Relaxed structures from a DFT study of an N vacancy near the interface of pseudomorphic Al0.25Ga0.75N on GaN(0001)

They can include metastable forms and reference structures, such as a clean host or a free molecule. Learned potentials proposed many of the starting structures, and made any amorphous part.

A periodic cell (Al40Ga280N319, charge +1), relaxed in HSE06:
639
Lattice="12.7344 11.0283 0 -12.7344 11.0283 0 0 0 25.7721" pbc="T T T"
N -0.001 1.841 0.712
N -4.778 4.594 0.712
N -1.591 4.594 0.712
N 1.589 4.594 0.713
N 4.776 4.595 0.717
N -6.368 7.352 0.667
N -3.185 7.354 0.712
N -0.001 7.352 0.668
N 3.183 7.354 0.717
N 6.366 7.352 0.676
N -11.141 10.108 0.712
N -7.962 10.108 0.711
N -4.775 10.108 0.711
N -1.595 10.108 0.712
N 1.592 10.108 0.712
N 4.772 10.108 0.717
N 7.959 10.108 0.717
N 11.14 10.108 0.712
N -9.551 12.867 0.668
N -6.368 12.868 0.712
N -3.185 12.867 0.668
N -0.002 12.869 0.712
N 3.182 12.866 0.668
N 6.366 12.868 0.713
N 9.55 12.866 0.668
N -4.779 15.623 0.717
N -1.591 15.623 0.713
N 1.588 15.622 0.712
N 4.776 15.622 0.712
N -3.185 18.383 0.717
N -0.001 18.381 0.668
N 3.182 18.382 0.712
Ga -3.185 3.672 1.333
Ga -0.003 3.676 1.346
Ga 3.18 3.668 1.332
Ga -4.782 6.436 1.333
Ga -1.59 6.436 1.333
Ga 1.582 6.435 1.332
Ga 4.775 6.434 1.32
Ga -9.551 9.19 1.346
Ga -6.368 9.184 1.333
Ga -3.186 9.19 1.346
Ga -0.003 9.185 1.332
Ga 3.178 9.193 1.343
Ga 6.366 9.19 1.321
Ga 9.554 9.193 1.343
Ga -11.139 11.949 1.333
Ga -7.965 11.948 1.332
Ga -4.772 11.948 1.332
Ga -1.598 11.949 1.333
Ga 1.594 11.951 1.332
Ga 4.769 11.954 1.332
Ga 7.963 11.954 1.332
Ga 11.138 11.951 1.332
Ga -6.368 14.7 1.344
Ga -3.182 14.696 1.332
Ga 0 14.704 1.346
Ga 3.183 14.7 1.333
Ga 6.366 14.706 1.346
Ga -4.777 17.462 1.32
Ga -1.584 17.463 1.332
Ga 1.587 17.464 1.333
Ga 4.779 17.464 1.333
Ga 0.001 20.214 1.332
N -3.185 3.673 3.292
N 0 3.677 3.3
N 3.184 3.677 3.294
N -4.778 6.434 3.292
N -1.59 6.434 3.292
N 1.592 6.435 3.294
N 4.779 6.436 3.308
N -9.552 9.19 3.3
N -6.368 9.188 3.292
N -3.185 9.19 3.3
N -0.002 9.188 3.292
N 3.181 9.191 3.3
N 6.366 9.185 3.308
N 9.55 9.191 3.3
N -11.141 11.95 3.292
N -7.962 11.948 3.292
N -4.775 11.948 3.292
N -1.596 11.95 3.292
N 1.592 11.949 3.292
N 4.773 11.946 3.294
N 7.959 11.946 3.294
N 11.14 11.949 3.292
N -6.368 14.704 3.3
N -3.187 14.705 3.294
N -0.002 14.705 3.3
N 3.182 14.701 3.292
N 6.366 14.703 3.3
N -4.781 17.465 3.308
N -1.594 17.463 3.294
N 1.588 17.462 3.292
N 4.776 17.462 3.292
N -0.001 20.217 3.292
Ga 0 1.838 3.927
Ga -4.776 4.596 3.928
Ga -1.594 4.596 3.928
Ga 1.59 4.595 3.926
Ga 4.775 4.585 3.923
Ga -6.368 7.352 3.931
Ga -3.185 7.351 3.928
Ga -0.004 7.353 3.93
Ga 3.174 7.358 3.923
Ga 6.366 7.353 3.861
Ga -11.142 10.11 3.928
Ga -7.959 10.108 3.928
Ga -4.778 10.108 3.928
Ga -1.594 10.11 3.928
Ga 1.584 10.113 3.926
Ga 4.765 10.114 3.924
Ga 7.967 10.114 3.923
Ga 11.148 10.113 3.926
Ga -9.551 12.865 3.93
Ga -6.368 12.859 3.926
Ga -3.185 12.865 3.93
Ga -0.002 12.866 3.927
Ga 3.181 12.867 3.93
Ga 6.366 12.868 3.927
Ga 9.551 12.867 3.93
Ga -4.777 15.614 3.923
Ga -1.592 15.623 3.926
Ga 1.592 15.624 3.928
Ga 4.773 15.624 3.928
Ga -3.176 18.386 3.923
Ga 0.001 18.381 3.93
Ga 3.183 18.379 3.928
N 0 1.838 5.885
N -4.776 4.593 5.885
N -1.592 4.593 5.885
N 1.595 4.598 5.884
N 4.788 4.613 5.883
N -6.368 7.351 5.887
N -3.182 7.351 5.885
N 0.007 7.353 5.886
N 3.204 7.356 5.883
N -11.144 10.112 5.885
N -7.96 10.111 5.885
N -4.777 10.111 5.885
N -1.593 10.112 5.885
N 1.593 10.108 5.884
N 4.782 10.089 5.883
N 7.95 10.089 5.883
N 11.139 10.108 5.884
N -9.547 12.874 5.886
N -6.368 12.87 5.884
N -3.19 12.874 5.886
N -0.002 12.867 5.885
N 3.185 12.858 5.886
N 6.366 12.86 5.884
N 9.547 12.859 5.886
N -4.79 15.641 5.883
N -1.598 15.626 5.884
N 1.59 15.622 5.885
N 4.774 15.621 5.885
N -3.206 18.384 5.883
N -0.009 18.381 5.886
N 3.18 18.38 5.885
Ga -3.186 3.675 6.522
Ga -0.002 3.676 6.522
Ga 3.179 3.678 6.525
Ga -4.776 6.432 6.522
Ga -1.593 6.432 6.522
Ga 1.589 6.43 6.525
Ga 4.762 6.427 6.53
Ga -9.551 9.19 6.522
Ga -6.368 9.189 6.522
Ga -3.185 9.19 6.522
Ga -0.004 9.192 6.523
Ga 3.176 9.194 6.527
Ga 6.366 9.203 6.53
Ga 9.556 9.194 6.527
Ga -11.142 11.949 6.522
Ga -7.959 11.945 6.523
Ga -4.778 11.945 6.523
Ga -1.594 11.949 6.522
Ga 1.588 11.948 6.523
Ga 4.777 11.95 6.525
Ga 7.955 11.95 6.524
Ga 11.144 11.948 6.523
Ga -6.368 14.697 6.527
Ga -3.181 14.706 6.525
Ga -0.001 14.704 6.522
Ga 3.183 14.703 6.522
Ga 6.366 14.705 6.522
Ga -4.765 17.455 6.53
Ga -1.592 17.458 6.525
Ga 1.59 17.46 6.522
Ga 4.773 17.461 6.522
Ga 0.001 20.221 6.523
N -3.185 3.674 8.476
N 0.001 3.677 8.479
N 3.186 3.681 8.475
N -4.776 6.432 8.476
N -1.591 6.433 8.476
N 1.596 6.435 8.475
N 4.785 6.44 8.465
N -9.552 9.19 8.479
N -6.368 9.19 8.477
N -3.185 9.19 8.479
N -0.001 9.191 8.476
N 3.182 9.191 8.478
N 6.366 9.179 8.465
N 9.55 9.191 8.478
N -11.143 11.949 8.476
N -7.96 11.948 8.477
N -4.777 11.948 8.477
N -1.594 11.949 8.476
N 1.59 11.947 8.476
N 4.776 11.942 8.475
N 7.956 11.942 8.475
N 11.142 11.947 8.476
N -6.368 14.705 8.478
N -3.189 14.709 8.475
N -0.004 14.706 8.479
N 3.182 14.702 8.476
N 6.366 14.701 8.479
N -4.787 17.468 8.465
N -1.599 17.463 8.475
N 1.589 17.461 8.476
N 4.773 17.46 8.476
N -0.001 20.219 8.476
Ga 0 1.838 9.116
Ga -4.775 4.596 9.116
Ga -1.594 4.596 9.116
Ga 1.591 4.596 9.118
Ga 4.775 4.59 9.118
Ga -6.368 7.351 9.113
Ga -3.185 7.35 9.115
Ga -0.002 7.353 9.114
Ga 3.178 7.356 9.118
Ga 6.366 7.353 9.13
Ga -11.143 10.111 9.116
Ga -7.959 10.108 9.116
Ga -4.778 10.108 9.116
Ga -1.594 10.111 9.116
Ga 1.585 10.113 9.118
Ga 4.769 10.111 9.118
Ga 7.963 10.111 9.118
Ga 11.147 10.113 9.118
Ga -9.551 12.866 9.114
Ga -6.368 12.86 9.118
Ga -3.186 12.866 9.114
Ga -0.003 12.866 9.116
Ga 3.181 12.866 9.114
Ga 6.366 12.866 9.118
Ga 9.551 12.866 9.114
Ga -4.778 15.618 9.118
Ga -1.594 15.624 9.118
Ga 1.592 15.624 9.116
Ga 4.773 15.624 9.116
Ga -3.18 18.385 9.118
Ga 0 18.382 9.114
Ga 3.182 18.379 9.115
N -0.001 1.835 11.071
N -4.774 4.596 11.071
N -1.595 4.596 11.07
N 1.594 4.597 11.071
N 4.773 4.6 11.068
N -3.184 7.349 11.071
N 3.186 7.349 11.068
N -6.368 7.352 11.065
N 0.001 7.352 11.065
N 6.366 7.352 11.069
N -11.147 10.111 11.071
N -7.958 10.111 11.071
N -4.779 10.111 11.071
N -1.59 10.111 11.071
N 1.589 10.11 11.071
N 4.779 10.108 11.068
N 7.953 10.108 11.068
N 11.142 10.11 11.071
N -9.551 12.868 11.065
N -6.368 12.866 11.072
N -3.185 12.868 11.065
N -0.001 12.864 11.071
N 3.183 12.865 11.065
N 6.366 12.862 11.07
N 9.549 12.865 11.065
N -4.775 15.628 11.068
N -1.597 15.626 11.071
N 1.593 15.624 11.07
N 4.772 15.624 11.071
N -3.188 18.377 11.068
N -0.003 18.38 11.065
N 3.182 18.378 11.071
Ga -3.185 3.674 11.711
Ga -0.002 3.676 11.7
Ga 3.182 3.674 11.713
Ga -4.779 6.434 11.711
Ga -1.591 6.434 11.711
Ga 1.588 6.434 11.712
Ga 4.775 6.434 11.718
Ga -9.552 9.19 11.7
Ga -6.368 9.188 11.711
Ga -3.185 9.19 11.7
Ga -0.002 9.188 11.712
Ga 3.182 9.191 11.702
Ga 6.366 9.19 11.718
Ga 9.55 9.191 11.702
Ga -11.142 11.949 11.712
Ga -7.962 11.948 11.712
Ga -4.774 11.948 11.712
Ga -1.595 11.949 11.712
Ga 1.592 11.949 11.712
Ga 4.772 11.949 11.712
Ga 7.96 11.949 11.712
Ga 11.14 11.949 11.712
Ga -6.368 14.704 11.702
Ga -3.184 14.702 11.713
Ga -0.001 14.704 11.7
Ga 3.183 14.702 11.711
Ga 6.366 14.705 11.7
Ga -4.777 17.462 11.718
Ga -1.59 17.462 11.712
Ga 1.589 17.462 11.711
Ga 4.776 17.463 11.711
Ga 0 20.216 11.712
N 0 3.676 13.647
N -9.552 9.191 13.646
N -3.185 9.19 13.646
N 3.183 9.19 13.646
N 9.549 9.19 13.646
N -6.368 14.706 13.646
N -0.002 14.705 13.647
N 6.366 14.703 13.646
N -3.185 3.641 13.67
N 3.183 3.642 13.67
N -4.807 6.45 13.67
N -1.562 6.45 13.67
N 1.562 6.451 13.67
N 4.805 6.451 13.672
N -6.368 9.156 13.67
N -0.001 9.155 13.671
N 6.366 9.155 13.672
N -11.113 11.965 13.67
N -7.99 11.965 13.671
N -4.747 11.965 13.671
N -1.623 11.965 13.67
N 1.621 11.964 13.671
N 4.744 11.963 13.67
N 7.988 11.963 13.67
N 11.111 11.964 13.671
N -3.186 14.671 13.67
N 3.182 14.669 13.67
N -4.807 17.479 13.672
N -1.564 17.479 13.67
N 1.56 17.479 13.67
N 4.804 17.478 13.67
N -0.002 20.184 13.671
Ga -0.001 1.84 14.289
Ga -4.778 4.594 14.289
Ga -1.591 4.594 14.289
Ga 1.589 4.594 14.29
Ga 4.776 4.594 14.292
Al -6.368 7.352 14.274
Ga -3.185 7.354 14.288
Al -0.001 7.352 14.275
Ga 3.182 7.355 14.292
Al 6.366 7.352 14.279
Ga -11.142 10.108 14.289
Ga -7.962 10.108 14.289
Ga -4.775 10.108 14.289
Ga -1.595 10.109 14.289
Ga 1.592 10.108 14.29
Ga 4.772 10.109 14.292
Ga 7.96 10.109 14.292
Ga 11.14 10.109 14.29
Al -9.552 12.866 14.275
Ga -6.368 12.868 14.29
Al -3.185 12.866 14.275
Ga -0.002 12.868 14.289
Al 3.182 12.866 14.275
Ga 6.366 12.868 14.29
Al 9.55 12.866 14.275
Ga -4.778 15.622 14.292
Ga -1.591 15.623 14.29
Ga 1.589 15.623 14.289
Ga 4.776 15.622 14.289
Ga -3.184 18.383 14.292
Al -0.001 18.381 14.275
Ga 3.182 18.382 14.288
N -0.001 1.873 16.245
N -4.807 4.577 16.244
N -1.563 4.578 16.244
N 1.561 4.578 16.245
N 4.805 4.578 16.246
N -6.368 7.352 16.169
N -3.185 7.387 16.244
N -0.001 7.352 16.169
N 3.183 7.387 16.246
N 6.366 7.352 16.172
N -11.114 10.092 16.245
N -7.991 10.092 16.244
N -4.746 10.092 16.244
N -1.623 10.092 16.245
N 1.621 10.091 16.245
N 4.744 10.091 16.246
N 7.988 10.091 16.246
N 11.11 10.091 16.245
N -9.552 12.867 16.17
N -6.368 12.902 16.245
N -3.185 12.867 16.17
N -0.001 12.901 16.245
N 3.183 12.866 16.17
N 6.366 12.901 16.245
N 9.549 12.866 16.17
N -4.807 15.606 16.246
N -1.563 15.606 16.245
N 1.56 15.606 16.244
N 4.804 15.606 16.244
N -3.185 18.416 16.246
N -0.002 18.38 16.169
N 3.182 18.416 16.244
Ga -3.185 3.668 16.849
Al -0.001 3.676 16.845
Ga -4.784 6.437 16.848
Ga -1.586 6.437 16.849
Al -9.552 9.19 16.845
Ga -6.368 9.182 16.848
Al -3.185 9.19 16.845
Ga -0.001 9.182 16.849
Al 3.182 9.191 16.847
Al 9.55 9.191 16.847
Ga -11.137 11.952 16.849
Ga -7.967 11.951 16.849
Ga -4.769 11.951 16.849
Ga -1.6 11.952 16.849
Ga 1.598 11.952 16.849
Ga 11.134 11.952 16.849
Al -6.368 14.704 16.847
Al -0.001 14.704 16.845
Ga 3.182 14.696 16.849
Al 6.366 14.705 16.845
Ga 1.583 17.466 16.849
Ga 4.781 17.466 16.848
Ga -0.001 20.21 16.849
Ga 3.182 3.668 16.85
Ga 1.583 6.437 16.85
Ga 4.781 6.437 16.852
Ga 6.366 9.182 16.852
Ga 4.767 11.952 16.85
Ga 7.965 11.952 16.85
Ga -3.185 14.696 16.85
Ga -4.784 17.466 16.852
Ga -1.585 17.466 16.85
N -0.001 3.676 18.738
N -9.552 9.19 18.737
N -3.185 9.19 18.737
N 3.183 9.19 18.739
N 9.549 9.19 18.739
N -6.368 14.705 18.739
N -0.002 14.705 18.738
N 6.366 14.704 18.737
N -3.185 3.638 18.806
N 3.183 3.639 18.807
N -4.809 6.452 18.806
N -1.56 6.452 18.806
N 1.559 6.452 18.807
N 4.807 6.452 18.809
N -6.368 9.153 18.806
N -0.001 9.153 18.806
N 6.366 9.153 18.809
N -11.111 11.966 18.806
N -7.992 11.966 18.806
N -4.744 11.966 18.806
N -1.626 11.966 18.806
N 1.623 11.966 18.807
N 4.742 11.966 18.807
N 7.99 11.966 18.807
N 11.109 11.966 18.807
N -3.185 14.667 18.807
N 3.182 14.667 18.806
N -4.809 17.48 18.809
N -1.561 17.48 18.807
N 1.558 17.48 18.806
N 4.807 17.48 18.806
N -0.002 20.181 18.806
Ga -0.001 1.846 19.41
Ga -4.783 4.591 19.41
Ga -1.586 4.591 19.41
Ga 1.584 4.591 19.411
Ga 4.781 4.591 19.412
Al -6.368 7.352 19.408
Ga -3.185 7.36 19.41
Al -0.002 7.352 19.409
Ga 3.182 7.36 19.412
Al 6.366 7.352 19.412
Ga -11.137 10.105 19.41
Ga -7.967 10.105 19.41
Ga -4.77 10.105 19.41
Ga -1.6 10.105 19.41
Ga 1.597 10.106 19.411
Ga 4.767 10.106 19.412
Ga 7.965 10.106 19.412
Ga 11.135 10.106 19.411
Al -9.552 12.866 19.409
Ga -6.368 12.874 19.411
Al -3.185 12.866 19.409
Ga -0.001 12.874 19.41
Al 3.182 12.867 19.409
Ga 6.366 12.874 19.411
Al 9.55 12.867 19.409
Ga -4.783 15.619 19.412
Ga -1.586 15.619 19.411
Ga 1.584 15.62 19.41
Ga 4.781 15.62 19.41
Ga -3.184 18.388 19.412
Al -0.001 18.381 19.409
Ga 3.183 18.388 19.41
N -6.368 7.352 21.299
N -0.001 7.352 21.3
N 6.366 7.352 21.304
N -9.552 12.867 21.3
N -3.185 12.867 21.3
N 3.183 12.866 21.3
N 9.549 12.866 21.3
N -0.001 18.38 21.3
N -0.001 1.875 21.369
N -4.809 4.576 21.369
N -1.561 4.577 21.369
N 1.558 4.577 21.37
N 4.807 4.577 21.372
N -3.185 7.39 21.369
N 3.183 7.389 21.372
N -11.112 10.091 21.369
N -7.993 10.091 21.369
N -4.744 10.091 21.369
N -1.625 10.091 21.369
N 1.623 10.091 21.37
N 4.742 10.091 21.372
N 7.99 10.091 21.372
N 11.109 10.091 21.37
N -6.368 12.904 21.37
N -0.001 12.904 21.369
N 6.366 12.903 21.37
N -4.809 15.605 21.372
N -1.561 15.605 21.37
N 1.558 15.605 21.369
N 4.806 15.605 21.369
N -3.185 18.418 21.372
N 3.182 18.418 21.369
Ga -3.185 3.668 21.971
Al -0.002 3.676 21.972
Ga 3.182 3.667 21.971
Ga -4.784 6.438 21.97
Ga -1.586 6.438 21.971
Ga 1.582 6.437 21.971
Ga 4.781 6.437 21.972
Al -9.552 9.19 21.972
Ga -6.368 9.181 21.97
Al -3.185 9.19 21.972
Ga -0.002 9.182 21.971
Al 3.182 9.191 21.973
Ga 6.366 9.182 21.972
Al 9.55 9.191 21.973
Ga -11.136 11.951 21.971
Ga -7.968 11.951 21.971
Ga -4.769 11.951 21.971
Ga -1.6 11.951 21.971
Ga 1.598 11.952 21.971
Ga 4.767 11.953 21.971
Ga 7.965 11.953 21.971
Ga 11.134 11.952 21.971
Al -6.368 14.704 21.973
Ga -3.184 14.695 21.971
Al -0.001 14.704 21.972
Ga 3.183 14.696 21.971
Al 6.366 14.705 21.972
Ga -4.784 17.466 21.972
Ga -1.585 17.466 21.971
Ga 1.584 17.466 21.971
Ga 4.782 17.466 21.97
Ga -0.001 20.21 21.971
N -3.185 3.637 23.929
N 3.183 3.637 23.931
N -0.001 3.676 23.867
N -4.811 6.453 23.929
N -1.559 6.453 23.929
N 1.557 6.453 23.931
N 4.809 6.453 23.935
N -9.552 9.19 23.866
N -6.368 9.15 23.929
N -3.185 9.19 23.866
N -0.001 9.151 23.93
N 3.182 9.19 23.87
N 6.366 9.151 23.935
N 9.55 9.19 23.87
N -11.109 11.967 23.929
N -7.994 11.967 23.93
N -4.742 11.967 23.93
N -1.627 11.967 23.929
N 1.625 11.967 23.93
N 4.74 11.967 23.931
N 7.992 11.967 23.931
N 11.107 11.967 23.93
N -6.368 14.705 23.87
N -3.185 14.665 23.931
N -0.001 14.705 23.867
N 3.182 14.665 23.929
N 6.366 14.704 23.867
N -4.811 17.481 23.935
N -1.559 17.482 23.931
N 1.556 17.481 23.929
N 4.808 17.481 23.929
N -0.001 20.179 23.93
Ga -0.001 1.843 24.529
Ga -4.781 4.593 24.529
Ga -1.589 4.593 24.529
Ga 1.585 4.592 24.529
Ga 4.778 4.591 24.528
Al -6.368 7.352 24.538
Ga -3.185 7.357 24.529
Al -0.003 7.353 24.538
Ga 3.18 7.358 24.528
Al 6.366 7.352 24.537
Ga -11.138 10.107 24.529
Ga -7.964 10.106 24.529
Ga -4.773 10.106 24.529
Ga -1.598 10.107 24.529
Ga 1.593 10.108 24.528
Ga 4.769 10.109 24.528
Ga 7.963 10.109 24.528
Ga 11.139 10.108 24.528
Al -9.552 12.865 24.538
Ga -6.368 12.869 24.528
Al -3.185 12.865 24.538
Ga -0.002 12.872 24.529
Al 3.182 12.867 24.538
Ga 6.366 12.873 24.529
Al 9.55 12.867 24.538
Ga -4.78 15.619 24.528
Ga -1.588 15.621 24.529
Ga 1.587 15.621 24.529
Ga 4.778 15.622 24.529
Ga -3.183 18.386 24.528
Al 0 18.381 24.538
Ga 3.183 18.385 24.529
